Relaxed structures from a DFT study of these cases:
- Pd in place of one Al atom in the top plane of the Al/Ni-terminated NiAl(110) surface
- Pd in place of one Al atom 2.1 Å below the Al/Ni-terminated NiAl(110) surface
- Pd in place of one Al atom 4.2 Å below the Al/Ni-terminated NiAl(110) surface

They can include metastable forms, forms that only their symmetry keeps from distorting, and reference structures, such as a clean host or a free molecule. Many lattices were held, and may come from another functional. Learned potentials proposed many of the starting structures, and made any amorphous part.

A slab (35 Al, 36 Ni and 1 Pd atoms), relaxed in rev-vdW-DF2 with the first 24 atoms held:
72
Lattice="8.6358 0 0 -2.8786 8.1419 0 0 0 23.7" pbc="T T F"
Ni 0 0 5.5
Al 6.237 0.678 5.5
Ni 3.838 1.357 5.5
Al 1.439 2.035 5.5
Ni -0.96 2.714 5.5
Al 5.277 3.392 5.5
Ni 2.879 4.071 5.5
Al 0.48 4.75 5.5
Ni -1.919 5.428 5.5
Al 4.318 6.106 5.5
Ni 1.919 6.785 5.5
Al -0.48 7.463 5.5
Al 4.318 0 7.535
Ni 1.919 0.678 7.535
Al -0.48 1.357 7.535
Ni 5.757 2.035 7.535
Al 3.358 2.714 7.535
Ni 0.959 3.392 7.535
Al -1.439 4.071 7.535
Ni 4.798 4.75 7.535
Al 2.399 5.428 7.535
Ni 0 6.106 7.535
Al -2.399 6.785 7.535
Ni 3.838 7.463 7.535
Al 6.239 0.675 9.569
Ni 3.838 1.357 9.565
Al 1.438 2.039 9.569
Ni -0.96 2.719 9.565
Al 5.276 3.396 9.571
Ni 2.881 4.069 9.557
Al 0.481 4.75 9.568
Ni -1.919 5.428 9.57
Al 4.317 6.106 9.568
Ni 1.917 6.788 9.557
Al -0.478 7.46 9.571
Ni -2.877 8.137 9.565
Al 4.315 0.008 11.597
Ni 1.913 0.676 11.598
Al -0.479 1.357 11.588
Ni 5.764 2.038 11.598
Al 3.362 2.706 11.597
Ni 0.956 3.406 11.62
Al -1.437 4.076 11.601
Ni 4.792 4.762 11.624
Al 2.399 5.428 11.58
Ni 0.006 6.094 11.624
Al 6.236 6.78 11.601
Ni 3.842 7.45 11.62
Al 6.24 0.693 13.626
Al 1.437 2.021 13.626
Ni -0.951 2.717 13.599
Al 5.288 3.387 13.629
Ni 2.886 4.041 13.56
Ni -1.919 5.428 13.613
Ni 1.912 6.816 13.56
Al -0.49 7.469 13.629
Ni 5.75 8.139 13.6
Ni 3.838 1.357 13.655
Al 0.513 4.766 13.703
Al 4.285 6.091 13.703
Ni 1.957 0.694 15.571
Ni 5.72 2.02 15.571
Ni 0.911 3.293 15.572
Ni 4.904 4.705 15.583
Ni -0.105 6.151 15.583
Ni 3.888 7.564 15.572
Al -1.43 4.045 15.748
Pd 2.4 5.428 15.728
Al -2.407 6.811 15.748
Al -0.479 1.357 15.763
Al 3.328 2.808 15.764
Al 1.471 8.048 15.764

A slab (35 Al, 36 Ni and 1 Pd atoms), relaxed in rev-vdW-DF2 with the first 24 atoms held:
72
Lattice="8.6358 0 0 -2.8786 8.1419 0 0 0 23.7" pbc="T T F"
Ni 0 0 5.5
Al 6.237 0.678 5.5
Ni 3.838 1.357 5.5
Al 1.439 2.035 5.5
Ni -0.96 2.714 5.5
Al 5.277 3.392 5.5
Ni 2.879 4.071 5.5
Al 0.48 4.75 5.5
Ni -1.919 5.428 5.5
Al 4.318 6.106 5.5
Ni 1.919 6.785 5.5
Al -0.48 7.463 5.5
Al 4.318 0 7.535
Ni 1.919 0.678 7.535
Al -0.48 1.357 7.535
Ni 5.757 2.035 7.535
Al 3.358 2.714 7.535
Ni 0.959 3.392 7.535
Al -1.439 4.071 7.535
Ni 4.798 4.75 7.535
Al 2.399 5.428 7.535
Ni 0 6.106 7.535
Al -2.399 6.785 7.535
Ni 3.838 7.463 7.535
Al 6.242 0.662 9.546
Al 4.313 6.123 9.546
Ni 0.016 0.01 9.55
Ni 3.834 1.365 9.577
Al 1.447 2.043 9.575
Ni -0.957 2.72 9.579
Al 5.277 3.392 9.564
Ni 2.876 4.065 9.579
Al 0.472 4.742 9.575
Ni -1.915 5.42 9.577
Ni 1.903 6.775 9.55
Al -0.48 7.463 9.568
Ni 5.786 1.943 11.515
Ni 4.769 4.841 11.515
Ni 1.94 0.698 11.606
Al -0.461 1.347 11.596
Ni 0.959 3.392 11.616
Al 2.38 5.438 11.595
Ni -0.023 6.086 11.606
Al -2.395 6.81 11.594
Ni 3.838 7.463 11.609
Al 1.434 8.116 11.594
Al 3.422 2.742 11.669
Al 7.132 4.042 11.668
Al 6.225 0.716 13.629
Ni 3.806 1.256 13.641
Ni -0.869 2.655 13.641
Pd 5.276 3.392 13.61
Ni 2.786 4.13 13.641
Ni -1.888 5.526 13.641
Al 4.329 6.068 13.63
Ni 1.93 6.787 13.632
Ni 5.745 8.139 13.631
Al 1.455 2.028 13.653
Al 0.463 4.756 13.653
Al -0.481 7.462 13.655
Ni 1.938 0.69 15.597
Ni 5.796 1.92 15.632
Ni 0.959 3.392 15.589
Ni 4.759 4.864 15.632
Ni -0.02 6.094 15.598
Ni 3.838 7.463 15.563
Al 3.415 2.739 15.669
Al 7.14 4.046 15.67
Al -0.457 1.345 15.799
Al 2.375 5.44 15.8
Al -2.397 6.814 15.798
Al 1.436 8.113 15.798

A slab (35 Al, 36 Ni and 1 Pd atoms), relaxed in rev-vdW-DF2 with the first 24 atoms held:
72
Lattice="8.6358 0 0 -2.8786 8.1419 0 0 0 23.7" pbc="T T F"
Ni 0 0 5.5
Al 6.237 0.678 5.5
Ni 3.838 1.357 5.5
Al 1.439 2.035 5.5
Ni -0.96 2.714 5.5
Al 5.277 3.392 5.5
Ni 2.879 4.071 5.5
Al 0.48 4.75 5.5
Ni -1.919 5.428 5.5
Al 4.318 6.106 5.5
Ni 1.919 6.785 5.5
Al -0.48 7.463 5.5
Al 4.318 0 7.535
Ni 1.919 0.678 7.535
Al -0.48 1.357 7.535
Ni 5.757 2.035 7.535
Al 3.358 2.714 7.535
Ni 0.959 3.392 7.535
Al -1.439 4.071 7.535
Ni 4.798 4.75 7.535
Al 2.399 5.428 7.535
Ni 0 6.106 7.535
Al -2.399 6.785 7.535
Ni 3.838 7.463 7.535
Ni 3.864 1.279 9.482
Ni 2.853 4.149 9.482
Ni 0.022 0.019 9.556
Al 6.252 0.672 9.565
Al 1.5 2.062 9.632
Ni -0.96 2.714 9.568
Al 5.217 3.366 9.632
Al 0.465 4.756 9.565
Ni 6.694 5.409 9.556
Al 4.321 6.125 9.565
Ni 1.919 6.785 9.59
Al -0.483 7.445 9.565
Al 4.297 0.065 11.609
Ni 1.866 0.571 11.621
Al -0.462 1.345 11.605
Ni 5.867 1.983 11.619
Pd 3.357 2.713 11.607
Ni 0.849 3.446 11.617
Al 7.179 4.083 11.605
Ni 4.851 4.855 11.621
Al 2.42 5.363 11.609
Ni 0.024 6.116 11.615
Al -2.399 6.784 11.607
Ni 3.814 7.454 11.615
Ni 0.022 0.018 13.644
Al 1.507 2.065 13.588
Ni -0.959 2.714 13.627
Al 5.211 3.364 13.589
Ni 6.696 5.411 13.644
Ni 1.92 6.785 13.608
Al 6.256 0.666 13.664
Ni 3.87 1.266 13.73
Ni 2.85 4.163 13.73
Al 0.463 4.762 13.664
Al 4.32 6.133 13.667
Al -0.48 7.438 13.668
Ni 1.913 0.694 15.568
Ni 5.756 2.05 15.566
Ni 0.962 3.378 15.566
Ni 4.805 4.735 15.568
Ni -0.014 6.098 15.603
Ni 3.854 7.473 15.603
Al -0.475 1.368 15.769
Al 3.359 2.715 15.772
Al 7.193 4.061 15.768
Al 2.393 5.447 15.792
Al -2.398 6.786 15.781
Al 1.447 8.124 15.793
